Relaxed structures: Pnma PdSi(101) on C2/m Ni3Sn4(100)

3 cells of PdSi(101) on 4 of Ni3Sn4(100), with [10-1] along [010]; the film is strained by +1.6% and −2.8% in the plane and +0.1% along its normal. The learned potential PET-MAD placed the film on the substrate, for up to three pairs of terminations. DFT then relaxed up to 6 Å on each side of the interface, with the rest of the substrate held and the rest of the film rigid, and the same atoms of each slab alone.

The interface (24 Ni, 36 Pd, 36 Si and 32 Sn atoms), relaxed in r2SCAN+rVV10:
128
Lattice="8.0812 0 0 0 10.401 0 0 0 35.84" pbc="T T F"
Sn 2.018 0.593 6.501
Sn 6.059 0.593 6.501
Sn 2.018 5.794 6.501
Sn 6.059 5.794 6.501
Sn 4.037 3.583 7.436
Sn 8.077 3.583 7.436
Sn 4.037 8.783 7.436
Sn 8.077 8.783 7.436
Ni 4.037 1.033 8.22
Ni 8.078 1.033 8.22
Ni 4.037 6.234 8.22
Ni 8.078 6.234 8.22
Ni 2.02 4.712 8.953
Ni 6.06 4.712 8.953
Ni 2.02 9.912 8.953
Ni 6.06 9.912 8.953
Sn 2.018 2.146 9.4
Sn 6.058 2.146 9.4
Sn 2.018 7.347 9.4
Sn 6.058 7.347 9.4
Sn 4.04 4.986 10.569
Sn 8.08 4.986 10.569
Sn 4.04 10.187 10.569
Sn 8.08 10.187 10.569
Ni 2.019 3.622 11.446
Ni 6.06 3.622 11.446
Ni 2.019 8.822 11.446
Ni 6.06 8.822 11.446
Sn 4.048 2.208 12.275
Sn 8.08 2.211 12.271
Sn 4.042 7.442 12.336
Sn -0.001 7.438 12.357
Sn 2.031 5.162 13.447
Sn 6.059 5.151 13.432
Sn 1.984 10.298 13.45
Sn 6.097 10.3 13.502
Ni 2.052 2.639 13.961
Ni 6.04 2.553 13.98
Ni 2.012 7.741 14.022
Ni 6.073 7.783 14.036
Ni 4.053 1.01 14.621
Ni 8.071 1.095 14.661
Ni 4.022 6.241 14.749
Ni 0.058 6.279 14.8
Sn 8.046 3.649 15.253
Sn 4.075 3.705 15.353
Sn 4.001 8.794 15.419
Sn 0.022 8.976 15.556
Sn 2.117 1.386 16.176
Sn 6.056 6.502 16.29
Sn 5.788 1.396 16.484
Sn 2.094 6.417 16.59
Ni 8.042 0.735 17.208
Ni 7.933 5.075 17.312
Ni 3.818 10.354 17.29
Ni 4.251 5.038 17.494
Si 0.252 2.973 18.104
Pd 6.068 3.233 18.632
Pd 2.082 8.298 18.695
Pd 6.056 10.067 18.736
Pd 2.043 1.498 18.808
Pd 1.939 4.59 18.84
Pd 6.079 6.521 18.847
Si 0.4 6.541 18.987
Si 0.392 10.014 19.039
Si 3.773 3.203 19.277
Si 3.662 6.454 19.287
Si 3.72 10.036 19.48
Si 5.679 1.453 20.3
Si 5.64 8.328 20.324
Si 5.66 4.788 20.408
Si 0.977 8.328 20.898
Si 0.956 1.402 20.983
Si 0.913 4.801 20.999
Pd 3.364 1.381 21.23
Pd 3.35 8.266 21.236
Pd 7.326 10.039 21.241
Pd 7.314 3.078 21.26
Pd 3.321 4.87 21.257
Pd 7.358 6.613 21.26
Pd 5.664 1.35 22.813
Pd 1.611 3.115 22.785
Pd 5.68 4.837 22.835
Pd 1.601 6.589 22.785
Pd 5.672 8.318 22.812
Pd 1.608 10.037 22.775
Si 3.981 3.102 23.04
Si 3.98 6.573 23.047
Si 3.968 10.034 23.026
Si 7.363 3.09 23.663
Si 7.363 6.557 23.663
Si 7.363 10.024 23.663
Si 1.206 1.385 24.503
Si 1.206 4.852 24.503
Si 1.206 8.319 24.503
Si 4.588 1.372 25.101
Si 4.588 4.839 25.101
Si 4.588 8.306 25.101
Pd 2.888 3.109 25.34
Pd 2.888 6.576 25.34
Pd 2.888 10.043 25.34
Pd 6.971 1.363 25.352
Pd 6.971 4.83 25.352
Pd 6.971 8.297 25.352
Pd 5.255 3.104 26.85
Pd 5.255 6.571 26.85
Pd 5.255 10.038 26.85
Pd 1.225 1.371 26.902
Pd 1.225 4.838 26.902
Pd 1.225 8.305 26.902
Si 7.651 3.104 27.221
Si 7.651 6.571 27.221
Si 7.651 10.038 27.221
Si 2.975 3.102 27.823
Si 2.975 6.569 27.823
Si 2.975 10.036 27.823
Si 4.928 1.374 28.684
Si 4.928 4.841 28.684
Si 4.928 8.308 28.684
Si 0.226 1.378 29.287
Si 0.226 4.845 29.287
Si 0.226 8.312 29.287
Pd 2.61 1.368 29.372
Pd 6.614 3.111 29.356
Pd 2.61 4.835 29.372
Pd 6.614 6.578 29.356
Pd 2.61 8.302 29.372
Pd 6.614 10.045 29.356

The strained slab of Pnma PdSi(101) alone (36 Pd and 36 Si atoms), relaxed in r2SCAN+rVV10:
72
Lattice="8.0812 0 0 0 10.401 0 0 0 24" pbc="T T F"
Pd 1.946 1.381 6.706
Pd 5.994 3.113 6.724
Pd 1.947 4.846 6.706
Pd 5.994 6.579 6.723
Pd 1.946 8.313 6.706
Pd 5.994 10.047 6.723
Si 0.282 3.114 6.773
Si 0.283 6.579 6.774
Si 0.283 10.048 6.775
Si 3.66 3.113 7.355
Si 3.66 6.58 7.355
Si 3.66 10.047 7.354
Si 5.58 1.379 8.251
Si 5.58 4.846 8.251
Si 5.58 8.313 8.251
Si 0.924 1.377 8.856
Si 0.924 4.844 8.856
Si 0.924 8.311 8.856
Pd 3.306 1.38 9.222
Pd 7.349 3.109 9.178
Pd 3.306 4.848 9.222
Pd 7.349 6.576 9.178
Pd 3.306 8.315 9.222
Pd 7.349 10.042 9.178
Pd 5.691 1.373 10.747
Pd 1.605 3.119 10.736
Pd 5.691 4.841 10.747
Pd 1.605 6.587 10.736
Pd 5.691 8.307 10.747
Pd 1.605 10.053 10.736
Si 3.982 3.11 10.967
Si 3.981 6.577 10.967
Si 3.982 10.044 10.967
Si 7.367 3.096 11.585
Si 7.367 6.563 11.585
Si 7.367 10.03 11.585
Si 1.211 1.391 12.424
Si 1.211 4.858 12.424
Si 1.211 8.325 12.424
Si 4.593 1.378 13.022
Si 4.593 4.845 13.022
Si 4.593 8.312 13.022
Pd 6.975 1.369 13.274
Pd 2.892 3.115 13.261
Pd 6.975 4.836 13.274
Pd 2.892 6.582 13.261
Pd 6.975 8.303 13.274
Pd 2.892 10.049 13.261
Pd 1.23 1.377 14.823
Pd 5.26 3.11 14.771
Pd 1.23 4.844 14.823
Pd 5.26 6.577 14.771
Pd 1.23 8.311 14.823
Pd 5.26 10.044 14.771
Si 7.655 3.11 15.142
Si 7.655 6.577 15.142
Si 7.655 10.044 15.142
Si 2.979 3.108 15.744
Si 2.979 6.575 15.744
Si 2.979 10.042 15.744
Si 4.932 1.38 16.606
Si 4.932 4.847 16.606
Si 4.932 8.314 16.606
Si 0.23 1.385 17.207
Si 0.23 4.851 17.207
Si 0.23 8.319 17.207
Pd 2.614 1.374 17.293
Pd 6.618 3.117 17.277
Pd 2.614 4.841 17.293
Pd 6.618 6.584 17.277
Pd 2.614 8.308 17.293
Pd 6.618 10.051 17.277

The interface (24 Ni, 36 Pd, 36 Si and 32 Sn atoms), relaxed in r2SCAN+rVV10:
128
Lattice="8.0812 0 0 0 10.401 0 0 0 35.84" pbc="T T F"
Sn 2.019 3.26 6.596
Sn 6.059 3.26 6.596
Sn 2.019 8.461 6.596
Sn 6.059 8.461 6.596
Ni 4.039 2.052 7.513
Ni 8.079 2.052 7.513
Ni 4.039 7.253 7.513
Ni 8.079 7.253 7.513
Sn 2.02 0.588 8.178
Sn 6.061 0.588 8.178
Sn 2.02 5.788 8.178
Sn 6.061 5.788 8.178
Sn 4.04 3.597 9.393
Sn 8.08 3.597 9.393
Sn 4.04 8.798 9.393
Sn 8.08 8.798 9.393
Ni 4.039 0.982 9.938
Ni 8.079 0.982 9.938
Ni 4.039 6.183 9.938
Ni 8.079 6.183 9.938
Ni 2.02 4.711 10.707
Ni 6.06 4.711 10.707
Ni 2.02 9.911 10.707
Ni 6.06 9.911 10.707
Sn 2.017 2.104 11.222
Sn 6.058 2.104 11.222
Sn 2.017 7.305 11.222
Sn 6.058 7.305 11.222
Sn 4.04 5.014 12.387
Sn 8.079 4.97 12.38
Sn 0.003 10.211 12.39
Sn 4.039 10.194 12.391
Ni 2.047 3.627 13.246
Ni 6.035 3.612 13.248
Ni 6.09 8.833 13.245
Ni 1.992 8.838 13.262
Sn 0.02 2.225 14.013
Sn 4.023 2.174 14.031
Sn 0.009 7.346 13.997
Sn 4.025 7.453 13.994
Sn 2.106 5.155 15.286
Sn 5.918 5.169 15.28
Sn 6.161 10.357 15.316
Sn 1.936 10.332 15.395
Ni 6.085 2.494 15.633
Ni 6.021 7.66 15.599
Ni 1.994 2.485 15.689
Ni 2.048 7.703 15.661
Ni 4.065 0.961 16.386
Ni 8.057 6.131 16.478
Sn 8.032 3.66 16.797
Ni 3.943 6.091 16.924
Sn 8.022 8.555 16.906
Sn 4.112 8.784 16.921
Sn 4.108 3.459 16.985
Ni 8.074 0.863 17.113
Pd 2.41 1.089 18.543
Pd 6.182 6.247 18.501
Pd 6.184 2.589 18.593
Pd 2.111 7.891 18.603
Pd 2.064 4.132 18.67
Pd 6.197 9.654 18.667
Si 0.519 6.051 18.754
Si 0.441 2.295 18.995
Si 0.584 9.927 18.989
Si 3.814 6.106 19.217
Si 3.842 9.63 19.476
Si 3.944 2.671 19.608
Si 5.832 4.467 20.157
Si 5.809 7.872 20.23
Si 5.787 0.925 20.317
Si 1.116 7.837 20.827
Si 1.103 4.432 20.883
Si 1.129 0.945 21.015
Pd 3.512 4.504 21.14
Pd 7.472 6.147 21.091
Pd 3.501 7.807 21.128
Pd 3.487 0.917 21.248
Pd 7.48 2.684 21.168
Pd 7.518 9.582 21.172
Pd 5.851 0.925 22.748
Pd 1.792 2.715 22.698
Pd 5.85 4.423 22.704
Pd 1.762 6.156 22.674
Pd 5.855 7.848 22.711
Pd 1.787 9.574 22.706
Si 4.164 2.699 22.975
Si 4.145 6.144 22.984
Si 4.161 9.561 22.979
Si 7.528 2.656 23.573
Si 7.528 6.123 23.573
Si 7.528 9.59 23.573
Si 1.371 0.951 24.412
Si 1.371 4.418 24.412
Si 1.371 7.885 24.412
Si 4.753 0.938 25.011
Si 4.753 4.405 25.011
Si 4.753 7.872 25.011
Pd 3.053 2.675 25.25
Pd 3.053 6.142 25.25
Pd 3.053 9.609 25.25
Pd 7.136 0.929 25.262
Pd 7.136 4.396 25.262
Pd 7.136 7.863 25.262
Pd 1.39 0.937 26.811
Pd 5.42 2.67 26.76
Pd 1.39 4.404 26.811
Pd 5.42 6.137 26.76
Pd 1.39 7.871 26.811
Pd 5.42 9.604 26.76
Si 7.816 2.67 27.131
Si 7.816 6.137 27.131
Si 7.816 9.604 27.131
Si 3.139 2.668 27.733
Si 3.139 6.135 27.733
Si 3.139 9.602 27.733
Si 5.092 0.94 28.594
Si 5.092 4.407 28.594
Si 5.092 7.874 28.594
Si 0.391 0.944 29.196
Si 0.391 4.411 29.196
Si 0.391 7.878 29.196
Pd 2.775 0.934 29.281
Pd 6.778 2.676 29.266
Pd 2.775 4.401 29.281
Pd 6.778 6.144 29.266
Pd 2.775 7.868 29.281
Pd 6.778 9.611 29.266

The interface (24 Ni, 36 Pd, 36 Si and 32 Sn atoms), relaxed in r2SCAN+rVV10:
128
Lattice="8.0812 0 0 0 10.401 0 0 0 36" pbc="T T F"
Sn 4.038 3.752 6.555
Sn 8.079 3.752 6.555
Sn 4.038 8.953 6.555
Sn 8.079 8.953 6.555
Ni 0 1.063 7.34
Ni 4.04 1.063 7.34
Ni 0 6.263 7.34
Ni 4.04 6.263 7.34
Ni 2.018 4.776 8.011
Ni 6.059 4.776 8.011
Ni 2.018 9.976 8.011
Ni 6.059 9.976 8.011
Sn 2.018 2.205 8.307
Sn 6.059 2.205 8.307
Sn 2.018 7.406 8.307
Sn 6.059 7.406 8.307
Sn 0 4.99 9.626
Sn 4.04 4.99 9.626
Sn 0 10.19 9.626
Sn 4.04 10.19 9.626
Ni 2.021 3.611 10.46
Ni 6.061 3.611 10.46
Ni 2.021 8.811 10.46
Ni 6.061 8.811 10.46
Sn 0 2.22 11.267
Sn 4.041 2.22 11.267
Sn 0 7.42 11.267
Sn 4.041 7.42 11.267
Sn 2.014 10.332 12.447
Sn 2.046 5.144 12.475
Sn 6.04 5.138 12.482
Sn 6.077 10.341 12.451
Ni 2.037 2.526 12.931
Ni 6.05 2.535 12.946
Ni 2.026 7.717 12.944
Ni 6.063 7.698 12.955
Ni 8.077 1.039 13.769
Ni 4.063 1.075 13.783
Ni 4.056 6.247 13.842
Ni 8.066 6.267 13.833
Sn 0.002 3.629 14.203
Sn 4.068 8.825 14.227
Sn 8.061 8.84 14.289
Sn 4.045 3.672 14.371
Sn 2.004 1.294 15.36
Sn 6.101 1.349 15.455
Sn 2.053 6.473 15.481
Sn 5.995 6.5 15.61
Ni 0 5.138 16.157
Ni 4.062 10.376 16.157
Ni 8.07 10.357 16.359
Ni 3.97 5.065 16.549
Sn 2.053 8.997 16.815
Sn 1.785 3.549 17.055
Sn 6.251 3.705 17.124
Sn 6.003 8.997 17.069
Pd 0.108 1.608 18.753
Pd 4.105 3.537 18.795
Pd 0.105 5.069 18.813
Pd 0.119 8.729 18.788
Pd 4.165 10.321 18.829
Pd 4.251 6.807 18.857
Si 2.513 1.636 19.029
Si 2.455 5.34 18.995
Si 2.558 8.512 19.295
Si 5.8 1.697 19.419
Si 5.888 5.121 19.626
Si 5.891 8.592 19.715
Si 7.784 3.325 20.434
Si 7.821 6.895 20.376
Si 7.792 10.376 20.447
Si 3.09 3.39 21.026
Si 3.12 6.858 21.137
Si 3.112 10.323 21.073
Pd 1.41 1.649 21.324
Pd 5.471 3.362 21.342
Pd 1.421 5.122 21.309
Pd 5.496 10.392 21.348
Pd 5.505 6.839 21.394
Pd 1.368 8.6 21.377
Pd 3.756 1.673 22.878
Pd 7.858 3.394 22.902
Pd 3.763 5.114 22.88
Pd 7.836 6.835 22.903
Pd 3.781 8.612 22.896
Pd 7.834 10.341 22.916
Si 6.14 1.679 23.16
Si 6.144 5.099 23.157
Si 6.152 8.598 23.16
Si 1.441 1.644 23.763
Si 1.441 5.111 23.763
Si 1.441 8.578 23.763
Si 3.365 3.406 24.602
Si 3.365 6.873 24.602
Si 3.365 10.34 24.602
Si 6.747 3.393 25.201
Si 6.747 6.86 25.201
Si 6.747 10.327 25.201
Pd 5.046 1.663 25.44
Pd 5.046 5.13 25.44
Pd 5.046 8.597 25.44
Pd 1.048 3.384 25.452
Pd 1.048 6.851 25.452
Pd 1.048 10.318 25.452
Pd 7.414 1.658 26.95
Pd 7.414 5.125 26.95
Pd 7.414 8.592 26.95
Pd 3.384 3.392 27.001
Pd 3.384 6.859 27.001
Pd 3.384 10.326 27.001
Si 1.728 1.658 27.321
Si 1.728 5.125 27.321
Si 1.728 8.592 27.321
Si 5.133 1.656 27.923
Si 5.133 5.123 27.923
Si 5.133 8.59 27.923
Si 7.086 3.395 28.784
Si 7.086 6.862 28.784
Si 7.086 10.329 28.784
Si 2.385 3.399 29.386
Si 2.385 6.866 29.386
Si 2.385 10.333 29.386
Pd 0.691 1.665 29.456
Pd 4.768 3.389 29.471
Pd 0.691 5.131 29.456
Pd 4.768 6.856 29.471
Pd 0.691 8.598 29.456
Pd 4.768 10.323 29.471
